Relaxed structures: Fm-3m CoSi2(110) on Fm-3m SrO(100)

4 cells of CoSi2(110) on 6 of SrO(100), with [001] along [001]; the film is strained by +2.9% and −3.0% in the plane and +0.6% along its normal. The learned potential PET-MAD placed the film on the substrate, for up to three pairs of terminations. DFT then relaxed up to 6 Å on each side of the interface, with the rest of the substrate held and the rest of the film rigid, and the same atoms of each slab alone.

The interface (28 Co, 42 O, 56 Si and 42 Sr atoms), relaxed in r2SCAN+rVV10:
168
Lattice="3.6408 3.6408 0 -10.9224 10.9224 0 0 0 43.2" pbc="T T F"
Sr 0 0 6.803
Sr -3.641 3.641 6.803
Sr 0 3.641 6.803
Sr -7.282 7.282 6.803
Sr -3.641 7.282 6.803
Sr -7.282 10.922 6.803
O -1.821 5.457 6.873
O 1.819 5.457 6.873
O -5.462 9.098 6.873
O -1.821 9.098 6.873
O -9.103 12.738 6.873
O -5.462 12.738 6.873
O -0.001 0.001 9.354
Sr -1.82 1.822 9.353
Sr 1.821 1.822 9.353
O -3.642 3.642 9.354
O -0.001 3.642 9.354
Sr -5.461 5.463 9.353
Sr -1.82 5.463 9.353
O -7.283 7.283 9.354
O -3.642 7.283 9.354
Sr -9.102 9.104 9.353
Sr -5.461 9.104 9.353
O -7.283 10.924 9.354
Sr 0 0 11.934
O -1.82 1.82 11.934
O 1.82 1.82 11.934
Sr -3.641 3.641 11.934
Sr 0 3.641 11.934
O -5.461 5.461 11.934
O -1.82 5.461 11.934
Sr -7.282 7.282 11.934
Sr -3.641 7.282 11.934
O -9.102 9.102 11.934
O -5.461 9.102 11.934
Sr -7.282 10.922 11.934
O 0 0 14.508
Sr -1.82 1.82 14.508
Sr 1.82 1.82 14.508
O -3.641 3.641 14.508
O 0 3.641 14.508
Sr -5.461 5.461 14.508
Sr -1.82 5.461 14.508
O -7.282 7.282 14.508
O -3.641 7.282 14.508
Sr -9.102 9.102 14.508
Sr -5.461 9.102 14.508
O -7.282 10.922 14.508
Sr 0 0 17.083
O -1.82 1.82 17.083
O 1.82 1.82 17.083
Sr -3.641 3.641 17.083
Sr 0 3.641 17.083
O -5.461 5.461 17.083
O -1.82 5.461 17.083
Sr -7.282 7.282 17.083
Sr -3.641 7.282 17.083
O -9.102 9.102 17.083
O -5.461 9.102 17.083
Sr -7.282 10.922 17.083
Sr -1.82 1.822 19.604
O 0.001 3.642 19.625
Sr -5.453 5.455 19.637
O -7.281 7.283 19.648
Sr -9.109 9.111 19.637
Sr -5.461 9.104 19.648
O -3.692 3.694 19.67
Sr -1.83 5.473 19.656
O -3.66 7.303 19.711
O -10.87 10.872 19.669
O -7.261 10.905 19.71
Sr -9.092 12.734 19.655
O -1.819 1.822 21.989
O -1.864 5.509 22.039
O -9.056 12.701 22.038
O -5.461 9.107 22.067
Sr 0.002 3.642 22.191
Sr -7.282 7.287 22.155
Sr -0.069 0.073 22.256
Sr -3.567 3.571 22.258
Sr -3.658 7.304 22.421
Sr -7.263 10.909 22.422
O -5.592 5.599 22.743
O -8.973 8.979 22.739
Co -5.885 5.896 24.714
Co -8.681 8.692 24.712
Si -6.385 8.193 25.094
Si -4.539 10.038 25.095
Si -3.588 5.444 25.226
Si -1.79 7.242 25.226
Si -9.134 10.989 25.225
Si -7.336 12.788 25.225
Co -0.451 0.464 25.26
Si -0.928 2.728 25.301
Co -3.192 3.205 25.262
Si 0.925 4.582 25.3
Si -5.036 6.818 26.89
Si -3.164 8.689 26.89
Co -5.463 9.116 26.906
Si -7.76 9.542 26.89
Si -5.889 11.414 26.89
Si 0.474 1.392 27.089
Si 2.261 3.179 27.089
Si -2.264 4.131 27.09
Si -0.477 5.917 27.09
Co -2.764 6.418 27.085
Co -8.161 11.814 27.084
Co -0.001 3.655 27.151
Co -5.928 5.941 28.841
Co -8.637 8.65 28.841
Co -0.451 0.465 28.939
Co -3.191 3.204 28.94
Si -3.661 5.463 28.942
Si -1.809 7.315 28.941
Si -6.369 8.209 28.873
Si -4.555 10.023 28.872
Si -9.115 10.917 28.941
Si -7.263 12.769 28.94
Si -0.934 2.722 28.967
Si 0.933 4.588 28.967
Si 0.462 1.386 30.804
Si 2.266 3.192 30.804
Co 0 3.655 30.805
Si -2.268 4.117 30.804
Si -0.464 5.922 30.804
Co -2.73 6.386 30.805
Si -4.999 6.848 30.804
Si -3.195 8.653 30.804
Co -5.461 9.116 30.805
Si -7.729 9.578 30.804
Si -5.925 11.383 30.804
Co -8.191 11.847 30.805
Co -0.456 0.469 32.71
Si -0.922 2.734 32.663
Co -3.186 3.2 32.71
Si 0.922 4.577 32.665
Si -3.653 5.464 32.663
Co -5.917 5.931 32.71
Si -1.808 7.308 32.665
Si -6.384 8.195 32.663
Co -8.647 8.661 32.71
Si -4.539 10.039 32.665
Si -9.114 10.925 32.663
Si -7.27 12.769 32.665
Co -0.006 3.657 34.534
Co -2.736 6.388 34.534
Co -5.467 9.118 34.534
Co -8.197 11.849 34.534
Si 0.455 1.387 34.598
Si 2.267 3.199 34.596
Si -2.276 4.118 34.598
Si -0.464 5.929 34.596
Si -5.006 6.848 34.598
Si -3.194 8.66 34.596
Si -7.737 9.579 34.598
Si -5.925 11.39 34.596
Co -0.465 0.475 36.441
Si -0.943 2.728 36.388
Co -3.195 3.205 36.441
Si 0.927 4.594 36.39
Si -3.673 5.458 36.388
Co -5.926 5.936 36.441
Si -1.804 7.324 36.39
Si -6.404 8.189 36.388
Co -8.657 8.666 36.441
Si -4.534 10.055 36.39
Si -9.134 10.919 36.388
Si -7.265 12.785 36.39

The strained slab of Fm-3m CoSi2(110) alone (28 Co and 56 Si atoms), relaxed in r2SCAN+rVV10:
84
Lattice="3.6408 3.6408 0 -10.9224 10.9224 0 0 0 25.6" pbc="T T F"
Co -0.459 0.475 7.125
Co -3.19 3.206 7.125
Co -5.921 5.936 7.125
Co -8.651 8.667 7.125
Si -0.932 2.733 7.2
Si 0.923 4.589 7.198
Si -3.663 5.464 7.199
Si -1.807 7.32 7.198
Si -6.394 8.194 7.2
Si -4.538 10.05 7.199
Si -9.124 10.925 7.2
Si -7.268 12.781 7.198
Si 0.451 1.384 8.999
Si 2.274 3.207 9
Co -0.003 3.66 9.05
Si -2.28 4.114 8.999
Si -0.457 5.937 9
Co -2.734 6.391 9.05
Si -5.01 6.845 8.999
Si -3.187 8.668 9
Co -5.464 9.122 9.05
Si -7.741 9.576 8.999
Si -5.918 11.399 9
Co -8.195 11.852 9.05
Co -0.455 0.473 10.896
Si -0.923 2.736 10.922
Co -3.186 3.204 10.896
Si 0.922 4.581 10.921
Si -3.653 5.467 10.922
Co -5.917 5.934 10.896
Si -1.808 7.312 10.921
Si -6.384 8.197 10.922
Co -8.647 8.665 10.896
Si -4.539 10.042 10.921
Si -9.115 10.928 10.922
Si -7.27 12.773 10.921
Si 0.464 1.389 12.798
Si 2.268 3.194 12.798
Co 0.002 3.658 12.798
Si -2.267 4.12 12.798
Si -0.463 5.925 12.798
Co -2.729 6.388 12.798
Si -4.997 6.85 12.798
Si -3.193 8.656 12.798
Co -5.459 9.119 12.798
Si -7.728 9.581 12.798
Si -5.924 11.386 12.798
Co -8.19 11.85 12.798
Co -0.454 0.472 14.703
Si -0.921 2.736 14.657
Co -3.184 3.203 14.703
Si 0.924 4.58 14.658
Si -3.651 5.467 14.657
Co -5.915 5.933 14.703
Si -1.807 7.311 14.658
Si -6.382 8.197 14.657
Co -8.646 8.664 14.703
Si -4.537 10.041 14.658
Si -9.112 10.928 14.657
Si -7.268 12.772 14.658
Co -0.004 3.66 16.528
Co -2.735 6.39 16.528
Co -5.465 9.121 16.528
Co -8.196 11.851 16.528
Si 0.457 1.39 16.591
Si 2.269 3.201 16.589
Si -2.274 4.12 16.591
Si -0.462 5.932 16.589
Si -5.004 6.851 16.591
Si -3.193 8.662 16.589
Si -7.735 9.582 16.591
Si -5.923 11.393 16.589
Co -0.463 0.477 18.434
Si -0.941 2.73 18.382
Co -3.194 3.208 18.434
Si 0.928 4.596 18.383
Si -3.672 5.461 18.382
Co -5.924 5.939 18.434
Si -1.802 7.327 18.383
Si -6.402 8.192 18.382
Co -8.655 8.669 18.434
Si -4.533 10.057 18.383
Si -9.133 10.922 18.382
Si -7.263 12.788 18.383
